Relaxed structures from a DFT study of C at the coincidence interface of Ru(0001) with two sheets of graphene

They can include metastable forms and reference structures, such as a clean host or a free molecule. Learned potentials proposed many of the starting structures, and made any amorphous part.

A slab (C65Ru91), relaxed in r2SCAN+rVV10 with the first 45 atoms held:
156
Lattice="9.4387 2.3355 0 -6.7419 7.0064 0 0 0 32.23" pbc="T T F"
C 0.99 0.979 9.718
C 2.339 0.591 9.763
C 3.349 1.564 9.815
C 0.652 2.34 9.763
C 9.419 2.34 9.763
C -0.696 2.728 9.815
C 8.071 2.727 9.815
C 3.01 2.925 9.8
C 1.661 3.314 9.815
C 5.372 3.507 9.839
C 4.023 3.898 9.829
C 7.733 4.089 9.8
C 6.385 4.48 9.829
C 3.686 5.261 9.839
C 6.048 5.844 9.839
C -4.065 6.236 9.815
C 4.7 6.234 9.829
C 4.363 7.597 9.8
C 3.015 7.985 9.815
C 4.696 1.176 9.93
C 7.061 1.758 9.931
C 5.709 2.147 9.916
C -1.033 4.089 9.93
C -2.381 4.481 9.916
C 1.326 4.673 9.931
C 2.339 5.649 9.916
C -2.72 5.847 9.931
C 2.005 7.013 9.93
C -0.021 5.062 10.002
C -1.71 6.819 10.002
C 0.657 7.403 10.002
C -0.358 6.428 10.066
Ru -0.355 1.76 13.117
Ru 2.34 1.753 13.117
Ru 5.035 1.762 13.11
Ru -1.71 4.089 13.11
Ru 1.001 4.087 13.111
Ru 3.694 4.088 13.114
Ru 6.385 4.1 13.114
Ru -5.756 6.429 13.117
Ru -3.065 6.421 13.111
Ru -0.358 6.428 13.096
Ru 2.343 6.426 13.11
Ru 5.028 6.424 13.114
Ru 0.99 8.775 13.111
C 2.329 0.604 6.477
C 4.689 1.188 6.507
C -0.368 1.383 6.476
C 7.049 1.772 6.507
C 1.992 1.967 6.476
C 0.644 2.356 6.478
C 9.408 2.356 6.477
C 4.352 2.551 6.496
C 3.003 2.94 6.488
C -2.053 3.135 6.497
C 6.711 3.135 6.496
C 5.363 3.524 6.497
C 0.307 3.718 6.499
C -1.042 4.108 6.508
C 7.723 4.108 6.487
C 2.666 4.302 6.497
C 1.318 4.691 6.508
C -3.738 4.886 6.496
C 5.026 4.886 6.495
C 3.678 5.275 6.497
C -1.379 5.47 6.52
C -2.727 5.859 6.507
C 6.037 5.859 6.497
C 0.981 6.054 6.52
C -0.367 6.443 6.527
C -5.424 6.638 6.476
C 3.34 6.638 6.496
C 1.992 7.027 6.507
C -3.064 7.222 6.498
C 4.352 7.611 6.487
C -0.705 7.806 6.519
C 1.655 8.39 6.497
Ru -0.357 4.871 15.148
Ru -1.707 2.538 15.155
Ru 0.993 2.536 15.156
Ru 3.69 2.534 15.158
Ru 6.383 2.537 15.154
Ru 9.079 2.535 15.156
Ru -3.055 4.868 15.153
Ru 2.341 4.871 15.157
Ru 5.037 4.87 15.159
Ru -4.402 7.204 15.156
Ru -1.704 7.204 15.151
Ru 0.99 7.205 15.151
Ru 3.686 7.204 15.156
Ru -0.36 1.757 17.287
Ru 2.339 1.755 17.291
Ru 5.036 1.755 17.286
Ru -1.706 4.093 17.289
Ru 0.989 4.093 17.286
Ru 3.687 4.092 17.288
Ru 6.384 4.091 17.292
Ru -5.752 6.426 17.288
Ru -3.054 6.426 17.285
Ru -0.358 6.424 17.282
Ru 2.339 6.428 17.286
Ru 5.035 6.427 17.292
Ru 0.987 8.762 17.285
Ru -1.705 2.533 19.426
Ru 0.991 2.534 19.425
Ru 3.687 2.532 19.426
Ru 6.383 2.535 19.422
Ru 9.081 2.533 19.425
Ru -3.055 4.871 19.426
Ru -0.359 4.867 19.421
Ru 2.337 4.868 19.425
Ru 5.034 4.868 19.427
Ru -4.404 7.205 19.425
Ru -1.707 7.205 19.425
Ru 0.99 7.204 19.424
Ru 3.688 7.204 19.422
Ru -0.355 1.755 21.543
Ru 3.684 4.089 21.543
Ru -3.056 6.43 21.543
Ru 2.338 1.756 21.568
Ru 5.037 1.751 21.556
Ru -1.704 4.093 21.557
Ru 0.993 4.095 21.556
Ru 6.384 4.089 21.558
Ru -5.757 6.428 21.556
Ru -0.355 6.426 21.551
Ru 2.337 6.43 21.552
Ru 5.033 6.429 21.558
Ru 0.988 8.76 21.551
Ru -1.664 2.512 23.669
Ru 0.972 2.529 23.694
Ru 6.388 2.52 23.692
Ru 3.693 2.553 23.694
Ru 9.076 2.556 23.691
Ru 4.995 4.845 23.669
Ru -3.055 4.918 23.669
Ru -0.348 4.881 23.693
Ru 2.36 4.863 23.691
Ru -4.39 7.192 23.694
Ru -1.723 7.191 23.69
Ru 0.99 7.205 23.68
Ru 3.673 7.209 23.692
C -3.056 3.313 25.044
Ru 5.024 1.742 25.729
Ru 2.339 1.757 25.731
Ru 1.01 4.091 25.729
Ru -5.76 6.444 25.728
Ru -0.372 6.44 25.73
Ru 2.333 6.412 25.731
Ru 1.007 8.768 25.73
Ru -0.314 1.74 25.783
Ru 3.65 4.063 25.782
Ru -3.061 6.475 25.782
Ru 6.379 3.898 25.9
Ru -1.536 4.185 25.899
Ru 4.868 6.527 25.899

A slab (C65Ru91), relaxed in r2SCAN+rVV10 with the first 45 atoms held:
156
Lattice="9.4387 2.3355 0 -6.7419 7.0064 0 0 0 32.23" pbc="T T F"
C 0.99 0.979 9.718
C 2.339 0.591 9.763
C 3.349 1.564 9.815
C 0.652 2.34 9.763
C 9.419 2.34 9.763
C -0.696 2.728 9.815
C 8.071 2.727 9.815
C 3.01 2.925 9.8
C 1.661 3.314 9.815
C 5.372 3.507 9.839
C 4.023 3.898 9.829
C 7.733 4.089 9.8
C 6.385 4.48 9.829
C 3.686 5.261 9.839
C 6.048 5.844 9.839
C -4.065 6.236 9.815
C 4.7 6.234 9.829
C 4.363 7.597 9.8
C 3.015 7.985 9.815
C 4.696 1.176 9.93
C 7.061 1.758 9.931
C 5.709 2.147 9.916
C -1.033 4.089 9.93
C -2.381 4.481 9.916
C 1.326 4.673 9.931
C 2.339 5.649 9.916
C -2.72 5.847 9.931
C 2.005 7.013 9.93
C -0.021 5.062 10.002
C -1.71 6.819 10.002
C 0.657 7.403 10.002
C -0.358 6.428 10.066
Ru -0.355 1.76 13.117
Ru 2.34 1.753 13.117
Ru 5.035 1.762 13.11
Ru -1.71 4.089 13.11
Ru 1.001 4.087 13.111
Ru 3.694 4.088 13.114
Ru 6.385 4.1 13.114
Ru -5.756 6.429 13.117
Ru -3.065 6.421 13.111
Ru -0.358 6.428 13.096
Ru 2.343 6.426 13.11
Ru 5.028 6.424 13.114
Ru 0.99 8.775 13.111
C 2.176 1.265 4.75
C 1.979 2.013 6.045
C -4.387 7.524 6.044
C -0.366 1.372 6.41
C 0.617 2.351 6.374
C 4.354 2.539 6.423
C 3.027 2.946 6.375
C -5.439 6.591 6.365
C -3.029 7.187 6.394
C -2.046 8.165 6.439
C 2.673 9.333 6.407
C 6.716 3.114 6.539
C 5.366 3.506 6.533
C 0.305 3.697 6.543
C 7.726 4.09 6.529
C 2.676 4.284 6.532
C -3.733 4.862 6.547
C 4.35 7.588 6.522
C 1.661 8.367 6.537
C 7.053 1.752 6.551
C -2.049 3.115 6.585
C -1.041 4.086 6.62
C 1.321 4.675 6.559
C 5.03 4.867 6.575
C 3.686 5.256 6.599
C -1.371 5.45 6.634
C -2.717 5.84 6.551
C 6.04 5.845 6.587
C 0.987 6.028 6.613
C -0.363 6.422 6.618
C 3.342 6.617 6.599
C 1.997 7.006 6.591
C -0.7 7.783 6.563
Ru -1.706 2.537 15.158
Ru 0.993 2.536 15.155
Ru 3.69 2.534 15.158
Ru 6.384 2.536 15.156
Ru 9.079 2.535 15.155
Ru -3.055 4.869 15.156
Ru -0.357 4.872 15.15
Ru 2.341 4.87 15.156
Ru 5.036 4.87 15.162
Ru -4.402 7.204 15.155
Ru -1.705 7.205 15.15
Ru 0.989 7.205 15.15
Ru 3.686 7.204 15.158
Ru -0.358 1.757 17.288
Ru 2.339 1.756 17.288
Ru 5.036 1.754 17.287
Ru -1.706 4.093 17.287
Ru 0.989 4.093 17.287
Ru 3.686 4.091 17.29
Ru 6.384 4.091 17.29
Ru -5.752 6.427 17.288
Ru -3.054 6.427 17.287
Ru -0.358 6.427 17.284
Ru 2.337 6.427 17.287
Ru 5.035 6.428 17.29
Ru 0.989 8.761 17.287
Ru -1.707 2.534 19.422
Ru 0.99 2.534 19.421
Ru 3.687 2.533 19.422
Ru 6.384 2.533 19.422
Ru 9.08 2.534 19.421
Ru -3.055 4.869 19.422
Ru -0.358 4.869 19.422
Ru 2.338 4.869 19.422
Ru 5.035 4.869 19.422
Ru -4.403 7.204 19.421
Ru -1.706 7.204 19.422
Ru 0.99 7.204 19.422
Ru 3.686 7.204 19.422
Ru -0.358 1.756 21.558
Ru 2.339 1.756 21.558
Ru 5.035 1.756 21.558
Ru -1.706 4.092 21.558
Ru 0.99 4.092 21.558
Ru 3.687 4.091 21.558
Ru 6.384 4.092 21.558
Ru -5.752 6.427 21.558
Ru -3.055 6.427 21.558
Ru -0.358 6.427 21.558
Ru 2.338 6.427 21.558
Ru 5.035 6.427 21.558
Ru 0.99 8.763 21.558
Ru -1.705 2.535 23.689
Ru 0.991 2.535 23.689
Ru 3.688 2.535 23.689
Ru 6.385 2.534 23.689
Ru 9.082 2.535 23.689
Ru -3.054 4.87 23.689
Ru -0.357 4.87 23.689
Ru 2.34 4.87 23.689
Ru 5.036 4.87 23.689
Ru -4.402 7.206 23.689
Ru -1.705 7.205 23.689
Ru 0.991 7.206 23.689
Ru 3.688 7.206 23.689
Ru -0.358 1.758 25.733
Ru 2.339 1.757 25.733
Ru 5.036 1.757 25.733
Ru -1.706 4.093 25.733
Ru 0.991 4.093 25.733
Ru 3.688 4.093 25.733
Ru 6.384 4.093 25.733
Ru -5.751 6.428 25.733
Ru -3.054 6.428 25.733
Ru -0.358 6.428 25.733
Ru 2.339 6.428 25.733
Ru 5.036 6.428 25.733
Ru 0.991 8.764 25.733

A slab (C64Ru91), relaxed in r2SCAN+rVV10 with the first 45 atoms held:
155
Lattice="9.4387 2.3355 0 -6.7419 7.0064 0 0 0 32.23" pbc="T T F"
C 0.99 0.979 9.718
C 2.339 0.591 9.763
C 3.349 1.564 9.815
C 0.652 2.34 9.763
C 9.419 2.34 9.763
C -0.696 2.728 9.815
C 8.071 2.727 9.815
C 3.01 2.925 9.8
C 1.661 3.314 9.815
C 5.372 3.507 9.839
C 4.023 3.898 9.829
C 7.733 4.089 9.8
C 6.385 4.48 9.829
C 3.686 5.261 9.839
C 6.048 5.844 9.839
C -4.065 6.236 9.815
C 4.7 6.234 9.829
C 4.363 7.597 9.8
C 3.015 7.985 9.815
C 4.696 1.176 9.93
C 7.061 1.758 9.931
C 5.709 2.147 9.916
C -1.033 4.089 9.93
C -2.381 4.481 9.916
C 1.326 4.673 9.931
C 2.339 5.649 9.916
C -2.72 5.847 9.931
C 2.005 7.013 9.93
C -0.021 5.062 10.002
C -1.71 6.819 10.002
C 0.657 7.403 10.002
C -0.358 6.428 10.066
Ru -0.355 1.76 13.117
Ru 2.34 1.753 13.117
Ru 5.035 1.762 13.11
Ru -1.71 4.089 13.11
Ru 1.001 4.087 13.111
Ru 3.694 4.088 13.114
Ru 6.385 4.1 13.114
Ru -5.756 6.429 13.117
Ru -3.065 6.421 13.111
Ru -0.358 6.428 13.096
Ru 2.343 6.426 13.11
Ru 5.028 6.424 13.114
Ru 0.99 8.775 13.111
C -0.22 1.293 6.474
C -1.568 1.682 6.486
C 2.14 1.877 6.475
C 0.791 2.266 6.475
C 4.499 2.461 6.498
C 3.151 2.85 6.487
C -1.905 3.045 6.496
C 6.859 3.045 6.496
C -3.254 3.434 6.498
C 5.511 3.434 6.498
C 0.454 3.629 6.495
C -0.894 4.018 6.507
C 2.814 4.213 6.493
C 1.466 4.602 6.504
C -3.591 4.797 6.498
C 5.174 4.797 6.494
C -4.939 5.186 6.487
C 3.825 5.186 6.495
C -1.231 5.38 6.522
C -2.58 5.77 6.511
C 1.129 5.964 6.517
C -0.22 6.353 6.527
C -5.276 6.548 6.476
C 3.488 6.548 6.493
C -6.625 6.937 6.475
C 2.14 6.937 6.504
C -2.917 7.132 6.502
C -4.265 7.521 6.479
C -0.557 7.716 6.522
C -1.906 8.105 6.511
C 1.803 8.3 6.495
C 0.454 8.689 6.507
Ru -1.706 2.537 15.158
Ru 0.993 2.536 15.156
Ru 3.69 2.534 15.158
Ru 6.384 2.536 15.157
Ru 9.079 2.535 15.156
Ru -3.055 4.869 15.157
Ru -0.357 4.872 15.151
Ru 2.341 4.87 15.157
Ru 5.036 4.87 15.163
Ru -4.402 7.204 15.156
Ru -1.704 7.204 15.151
Ru 0.989 7.205 15.151
Ru 3.686 7.204 15.158
Ru -0.358 1.757 17.288
Ru 2.339 1.756 17.288
Ru 5.036 1.754 17.287
Ru -1.706 4.093 17.287
Ru 0.989 4.093 17.287
Ru 3.686 4.091 17.29
Ru 6.384 4.091 17.29
Ru -5.752 6.427 17.289
Ru -3.054 6.427 17.287
Ru -0.358 6.427 17.284
Ru 2.337 6.427 17.287
Ru 5.035 6.428 17.29
Ru 0.989 8.761 17.287
Ru -1.707 2.534 19.422
Ru 0.99 2.534 19.421
Ru 3.687 2.533 19.422
Ru 6.384 2.533 19.422
Ru 9.08 2.533 19.421
Ru -3.055 4.869 19.422
Ru -0.358 4.869 19.422
Ru 2.338 4.869 19.422
Ru 5.035 4.869 19.423
Ru -4.403 7.204 19.421
Ru -1.706 7.204 19.422
Ru 0.99 7.204 19.422
Ru 3.686 7.204 19.422
Ru -0.358 1.756 21.559
Ru 2.338 1.756 21.558
Ru 5.035 1.756 21.559
Ru -1.706 4.092 21.559
Ru 0.99 4.091 21.559
Ru 3.687 4.091 21.559
Ru 6.384 4.092 21.559
Ru -5.752 6.427 21.559
Ru -3.055 6.427 21.559
Ru -0.358 6.427 21.559
Ru 2.338 6.427 21.559
Ru 5.035 6.427 21.559
Ru 0.99 8.763 21.559
Ru -1.705 2.535 23.689
Ru 0.991 2.535 23.689
Ru 3.688 2.535 23.689
Ru 6.385 2.534 23.689
Ru 9.082 2.535 23.689
Ru -3.054 4.87 23.689
Ru -0.357 4.87 23.689
Ru 2.34 4.87 23.689
Ru 5.036 4.87 23.689
Ru -4.402 7.205 23.689
Ru -1.705 7.205 23.689
Ru 0.991 7.206 23.689
Ru 3.688 7.206 23.689
Ru -0.358 1.757 25.733
Ru 2.339 1.757 25.733
Ru 5.036 1.757 25.733
Ru -1.706 4.093 25.733
Ru 0.991 4.093 25.734
Ru 3.688 4.093 25.733
Ru 6.384 4.093 25.733
Ru -5.751 6.428 25.733
Ru -3.054 6.428 25.734
Ru -0.358 6.428 25.734
Ru 2.339 6.428 25.733
Ru 5.036 6.428 25.733
Ru 0.991 8.764 25.734

A slab (C65Ru91), relaxed in r2SCAN+rVV10 with the first 45 atoms held:
156
Lattice="9.4387 2.3355 0 -6.7419 7.0064 0 0 0 32.23" pbc="T T F"
C 0.99 0.979 9.718
C 2.339 0.591 9.763
C 3.349 1.564 9.815
C 0.652 2.34 9.763
C 9.419 2.34 9.763
C -0.696 2.728 9.815
C 8.071 2.727 9.815
C 3.01 2.925 9.8
C 1.661 3.314 9.815
C 5.372 3.507 9.839
C 4.023 3.898 9.829
C 7.733 4.089 9.8
C 6.385 4.48 9.829
C 3.686 5.261 9.839
C 6.048 5.844 9.839
C -4.065 6.236 9.815
C 4.7 6.234 9.829
C 4.363 7.597 9.8
C 3.015 7.985 9.815
C 4.696 1.176 9.93
C 7.061 1.758 9.931
C 5.709 2.147 9.916
C -1.033 4.089 9.93
C -2.381 4.481 9.916
C 1.326 4.673 9.931
C 2.339 5.649 9.916
C -2.72 5.847 9.931
C 2.005 7.013 9.93
C -0.021 5.062 10.002
C -1.71 6.819 10.002
C 0.657 7.403 10.002
C -0.358 6.428 10.066
Ru -0.355 1.76 13.117
Ru 2.34 1.753 13.117
Ru 5.035 1.762 13.11
Ru -1.71 4.089 13.11
Ru 1.001 4.087 13.111
Ru 3.694 4.088 13.114
Ru 6.385 4.1 13.114
Ru -5.756 6.429 13.117
Ru -3.065 6.421 13.111
Ru -0.358 6.428 13.096
Ru 2.343 6.426 13.11
Ru 5.028 6.424 13.114
Ru 0.99 8.775 13.111
C 0.331 6.22 4.741
C 1.075 6.006 6.036
C -0.398 6.429 6.042
C 0.348 3.685 6.391
C -1.018 4.079 6.403
C 1.364 4.63 6.352
C -1.374 5.419 6.368
C 2.053 7.016 6.355
C -0.685 7.805 6.365
C 1.697 8.356 6.394
C 0.33 8.751 6.401
C -0.335 1.352 6.495
C 2.026 1.936 6.532
C 0.68 2.324 6.489
C -2.023 3.104 6.51
C 6.742 3.104 6.509
C 7.756 4.076 6.507
C 2.699 4.265 6.497
C 3.715 5.243 6.513
C -2.697 5.823 6.51
C -5.39 6.607 6.534
C 3.376 6.613 6.5
C -3.036 7.192 6.513
C -4.374 7.578 6.539
C -2.019 8.17 6.507
C 2.703 9.331 6.49
C 4.385 2.523 6.573
C 3.035 2.905 6.563
C 5.395 3.493 6.555
C -3.707 4.852 6.575
C 5.053 4.857 6.558
C 6.069 5.829 6.557
C 4.386 7.584 6.566
Ru -1.706 2.537 15.158
Ru 0.993 2.536 15.155
Ru 3.69 2.534 15.158
Ru 6.384 2.536 15.156
Ru 9.079 2.535 15.155
Ru -3.055 4.869 15.156
Ru -0.357 4.872 15.15
Ru 2.341 4.87 15.156
Ru 5.036 4.87 15.162
Ru -4.402 7.204 15.155
Ru -1.705 7.205 15.15
Ru 0.989 7.205 15.15
Ru 3.686 7.204 15.158
Ru -0.358 1.757 17.288
Ru 2.339 1.756 17.288
Ru 5.036 1.754 17.287
Ru -1.706 4.093 17.287
Ru 0.989 4.093 17.286
Ru 3.686 4.091 17.29
Ru 6.384 4.091 17.29
Ru -5.752 6.427 17.288
Ru -3.054 6.427 17.287
Ru -0.358 6.427 17.284
Ru 2.337 6.427 17.287
Ru 5.035 6.428 17.29
Ru 0.989 8.761 17.287
Ru -1.707 2.534 19.422
Ru 0.99 2.534 19.421
Ru 3.687 2.533 19.422
Ru 6.384 2.533 19.422
Ru 9.08 2.533 19.421
Ru -3.055 4.869 19.422
Ru -0.358 4.869 19.421
Ru 2.338 4.869 19.422
Ru 5.035 4.869 19.422
Ru -4.403 7.204 19.421
Ru -1.706 7.204 19.422
Ru 0.99 7.204 19.422
Ru 3.686 7.204 19.422
Ru -0.358 1.756 21.558
Ru 2.338 1.756 21.558
Ru 5.035 1.756 21.558
Ru -1.706 4.092 21.558
Ru 0.99 4.091 21.558
Ru 3.687 4.091 21.558
Ru 6.384 4.092 21.558
Ru -5.752 6.427 21.558
Ru -3.055 6.427 21.558
Ru -0.358 6.427 21.558
Ru 2.338 6.427 21.558
Ru 5.035 6.427 21.558
Ru 0.99 8.763 21.558
Ru -1.705 2.535 23.689
Ru 0.991 2.535 23.689
Ru 3.688 2.535 23.689
Ru 6.385 2.534 23.689
Ru 9.082 2.535 23.689
Ru -3.054 4.87 23.689
Ru -0.357 4.87 23.689
Ru 2.34 4.87 23.689
Ru 5.036 4.87 23.689
Ru -4.402 7.206 23.689
Ru -1.705 7.205 23.689
Ru 0.991 7.206 23.689
Ru 3.688 7.206 23.689
Ru -0.358 1.757 25.733
Ru 2.339 1.757 25.733
Ru 5.036 1.757 25.733
Ru -1.706 4.093 25.733
Ru 0.991 4.093 25.733
Ru 3.688 4.093 25.733
Ru 6.384 4.093 25.733
Ru -5.751 6.428 25.733
Ru -3.054 6.428 25.733
Ru -0.358 6.428 25.733
Ru 2.339 6.428 25.733
Ru 5.036 6.428 25.733
Ru 0.991 8.764 25.733

A slab (C64Ru91), relaxed in r2SCAN+rVV10 with the first 45 atoms held:
155
Lattice="9.4387 2.3355 0 -6.7419 7.0064 0 0 0 32.23" pbc="T T F"
C 0.99 0.979 9.718
C 2.339 0.591 9.763
C 3.349 1.564 9.815
C 0.652 2.34 9.763
C 9.419 2.34 9.763
C -0.696 2.728 9.815
C 8.071 2.727 9.815
C 3.01 2.925 9.8
C 1.661 3.314 9.815
C 5.372 3.507 9.839
C 4.023 3.898 9.829
C 7.733 4.089 9.8
C 6.385 4.48 9.829
C 3.686 5.261 9.839
C 6.048 5.844 9.839
C -4.065 6.236 9.815
C 4.7 6.234 9.829
C 4.363 7.597 9.8
C 3.015 7.985 9.815
C 4.696 1.176 9.93
C 7.061 1.758 9.931
C 5.709 2.147 9.916
C -1.033 4.089 9.93
C -2.381 4.481 9.916
C 1.326 4.673 9.931
C 2.339 5.649 9.916
C -2.72 5.847 9.931
C 2.005 7.013 9.93
C -0.021 5.062 10.002
C -1.71 6.819 10.002
C 0.657 7.403 10.002
C -0.358 6.428 10.066
Ru -0.355 1.76 13.117
Ru 2.34 1.753 13.117
Ru 5.035 1.762 13.11
Ru -1.71 4.089 13.11
Ru 1.001 4.087 13.111
Ru 3.694 4.088 13.114
Ru 6.385 4.1 13.114
Ru -5.756 6.429 13.117
Ru -3.065 6.421 13.111
Ru -0.358 6.428 13.096
Ru 2.343 6.426 13.11
Ru 5.028 6.424 13.114
Ru 0.99 8.775 13.111
C -0.287 1.373 6.473
C -1.635 1.762 6.485
C 2.072 1.957 6.474
C 0.724 2.346 6.475
C 4.432 2.541 6.494
C 3.084 2.93 6.485
C -1.972 3.125 6.495
C 6.792 3.125 6.493
C -3.321 3.514 6.496
C 5.443 3.514 6.495
C 0.387 3.708 6.495
C -0.961 4.098 6.505
C 2.747 4.292 6.493
C 1.399 4.681 6.504
C -3.658 4.876 6.495
C 5.106 4.876 6.492
C -5.006 5.266 6.485
C 3.758 5.265 6.494
C -1.298 5.46 6.519
C -2.647 5.849 6.506
C 1.061 6.044 6.516
C -0.287 6.433 6.524
C -5.344 6.628 6.474
C 3.421 6.628 6.492
C -6.692 7.017 6.474
C 2.073 7.017 6.502
C -2.984 7.212 6.497
C -4.332 7.601 6.476
C -0.624 7.796 6.517
C -1.973 8.185 6.505
C 1.735 8.38 6.493
C 0.387 8.769 6.503
Ru -1.706 2.537 15.158
Ru 0.993 2.536 15.156
Ru 3.69 2.534 15.158
Ru 6.384 2.536 15.156
Ru 9.079 2.535 15.156
Ru -3.055 4.869 15.156
Ru -0.357 4.872 15.151
Ru 2.341 4.87 15.157
Ru 5.036 4.87 15.163
Ru -4.402 7.204 15.156
Ru -1.704 7.204 15.151
Ru 0.989 7.205 15.151
Ru 3.686 7.204 15.158
Ru -0.358 1.757 17.288
Ru 2.339 1.756 17.288
Ru 5.036 1.754 17.287
Ru -1.706 4.093 17.287
Ru 0.989 4.093 17.287
Ru 3.686 4.091 17.29
Ru 6.384 4.091 17.29
Ru -5.752 6.427 17.288
Ru -3.054 6.427 17.287
Ru -0.358 6.427 17.284
Ru 2.337 6.427 17.287
Ru 5.035 6.428 17.29
Ru 0.989 8.761 17.287
Ru -1.707 2.534 19.422
Ru 0.99 2.534 19.421
Ru 3.687 2.533 19.422
Ru 6.384 2.533 19.422
Ru 9.08 2.533 19.421
Ru -3.055 4.869 19.422
Ru -0.358 4.869 19.422
Ru 2.338 4.869 19.422
Ru 5.035 4.869 19.423
Ru -4.403 7.204 19.421
Ru -1.706 7.204 19.422
Ru 0.99 7.204 19.422
Ru 3.686 7.204 19.422
Ru -0.358 1.756 21.558
Ru 2.338 1.756 21.558
Ru 5.035 1.756 21.559
Ru -1.706 4.092 21.559
Ru 0.99 4.091 21.559
Ru 3.687 4.091 21.559
Ru 6.384 4.092 21.559
Ru -5.752 6.427 21.558
Ru -3.055 6.427 21.559
Ru -0.358 6.427 21.558
Ru 2.338 6.427 21.559
Ru 5.035 6.427 21.559
Ru 0.99 8.763 21.559
Ru -1.705 2.535 23.689
Ru 0.991 2.535 23.689
Ru 3.688 2.535 23.689
Ru 6.385 2.534 23.689
Ru 9.082 2.535 23.689
Ru -3.054 4.87 23.689
Ru -0.357 4.87 23.689
Ru 2.34 4.87 23.689
Ru 5.036 4.87 23.689
Ru -4.402 7.205 23.689
Ru -1.705 7.205 23.689
Ru 0.991 7.206 23.689
Ru 3.688 7.206 23.689
Ru -0.358 1.757 25.733
Ru 2.339 1.757 25.733
Ru 5.036 1.757 25.733
Ru -1.706 4.093 25.733
Ru 0.991 4.093 25.733
Ru 3.688 4.093 25.733
Ru 6.384 4.093 25.733
Ru -5.751 6.428 25.733
Ru -3.054 6.428 25.733
Ru -0.358 6.428 25.733
Ru 2.339 6.428 25.733
Ru 5.036 6.428 25.733
Ru 0.991 8.764 25.733

A slab (C65Ru91), relaxed in r2SCAN+rVV10 with the first 45 atoms held:
156
Lattice="9.4387 2.3355 0 -6.7419 7.0064 0 0 0 32.23" pbc="T T F"
C 0.99 0.979 9.718
C 2.339 0.591 9.763
C 3.349 1.564 9.815
C 0.652 2.34 9.763
C 9.419 2.34 9.763
C -0.696 2.728 9.815
C 8.071 2.727 9.815
C 3.01 2.925 9.8
C 1.661 3.314 9.815
C 5.372 3.507 9.839
C 4.023 3.898 9.829
C 7.733 4.089 9.8
C 6.385 4.48 9.829
C 3.686 5.261 9.839
C 6.048 5.844 9.839
C -4.065 6.236 9.815
C 4.7 6.234 9.829
C 4.363 7.597 9.8
C 3.015 7.985 9.815
C 4.696 1.176 9.93
C 7.061 1.758 9.931
C 5.709 2.147 9.916
C -1.033 4.089 9.93
C -2.381 4.481 9.916
C 1.326 4.673 9.931
C 2.339 5.649 9.916
C -2.72 5.847 9.931
C 2.005 7.013 9.93
C -0.021 5.062 10.002
C -1.71 6.819 10.002
C 0.657 7.403 10.002
C -0.358 6.428 10.066
Ru -0.355 1.76 13.117
Ru 2.34 1.753 13.117
Ru 5.035 1.762 13.11
Ru -1.71 4.089 13.11
Ru 1.001 4.087 13.111
Ru 3.694 4.088 13.114
Ru 6.385 4.1 13.114
Ru -5.756 6.429 13.117
Ru -3.065 6.421 13.111
Ru -0.358 6.428 13.096
Ru 2.343 6.426 13.11
Ru 5.028 6.424 13.114
Ru 0.99 8.775 13.111
C 0.67 7.422 5.609
C 1.009 1.002 6.438
C -0.348 1.383 6.441
C 3.372 1.586 6.448
C 2.022 1.976 6.443
C 5.736 2.186 6.446
C 8.077 2.765 6.436
C 1.684 3.341 6.448
C 2.374 5.68 6.447
C 0.993 6.133 6.433
C -5.404 6.637 6.442
C -0.606 7.795 6.433
C 3.043 7.997 6.437
C 1.632 8.348 6.422
C 4.395 2.557 6.452
C -0.681 2.756 6.459
C -2.022 3.144 6.474
C 6.738 3.157 6.451
C 0.332 3.741 6.454
C 4.049 3.927 6.46
C 2.694 4.325 6.452
C -2.365 4.502 6.481
C 6.403 4.512 6.47
C -3.709 4.896 6.474
C 5.055 4.895 6.471
C -0.017 5.087 6.456
C -1.359 5.47 6.469
C -4.044 6.252 6.46
C 4.724 6.257 6.471
C 3.383 6.644 6.452
C -1.69 6.826 6.455
C -3.022 7.226 6.454
C 0.675 7.428 7.178
Ru -1.706 2.537 15.158
Ru 0.993 2.536 15.155
Ru 3.691 2.534 15.157
Ru 6.384 2.536 15.156
Ru 9.079 2.535 15.155
Ru -3.055 4.869 15.156
Ru -0.357 4.872 15.15
Ru 2.341 4.87 15.156
Ru 5.036 4.87 15.162
Ru -4.402 7.203 15.155
Ru -1.705 7.205 15.15
Ru 0.99 7.205 15.151
Ru 3.686 7.204 15.158
Ru -0.358 1.757 17.288
Ru 2.339 1.756 17.288
Ru 5.036 1.754 17.287
Ru -1.706 4.093 17.287
Ru 0.989 4.093 17.287
Ru 3.686 4.091 17.29
Ru 6.384 4.091 17.29
Ru -5.752 6.427 17.288
Ru -3.054 6.427 17.287
Ru -0.358 6.427 17.284
Ru 2.337 6.427 17.287
Ru 5.035 6.428 17.29
Ru 0.989 8.761 17.287
Ru -1.707 2.534 19.422
Ru 0.99 2.534 19.421
Ru 3.687 2.533 19.422
Ru 6.384 2.533 19.422
Ru 9.08 2.534 19.421
Ru -3.055 4.869 19.422
Ru -0.358 4.869 19.422
Ru 2.338 4.869 19.422
Ru 5.035 4.869 19.422
Ru -4.403 7.204 19.421
Ru -1.706 7.204 19.422
Ru 0.99 7.204 19.422
Ru 3.686 7.204 19.422
Ru -0.358 1.756 21.558
Ru 2.338 1.756 21.558
Ru 5.035 1.756 21.559
Ru -1.706 4.092 21.558
Ru 0.99 4.091 21.558
Ru 3.687 4.091 21.559
Ru 6.384 4.092 21.559
Ru -5.752 6.427 21.558
Ru -3.055 6.427 21.558
Ru -0.358 6.427 21.558
Ru 2.338 6.427 21.558
Ru 5.035 6.427 21.559
Ru 0.99 8.763 21.558
Ru -1.705 2.535 23.689
Ru 0.991 2.535 23.689
Ru 3.688 2.535 23.689
Ru 6.385 2.535 23.689
Ru 9.082 2.535 23.689
Ru -3.054 4.87 23.689
Ru -0.357 4.87 23.689
Ru 2.34 4.87 23.689
Ru 5.036 4.87 23.689
Ru -4.402 7.206 23.689
Ru -1.705 7.205 23.689
Ru 0.991 7.206 23.689
Ru 3.688 7.206 23.689
Ru -0.358 1.758 25.733
Ru 2.339 1.757 25.733
Ru 5.036 1.757 25.733
Ru -1.706 4.093 25.733
Ru 0.991 4.093 25.733
Ru 3.688 4.093 25.733
Ru 6.384 4.093 25.733
Ru -5.751 6.428 25.733
Ru -3.054 6.428 25.733
Ru -0.358 6.428 25.733
Ru 2.339 6.428 25.733
Ru 5.036 6.428 25.733
Ru 0.991 8.764 25.733
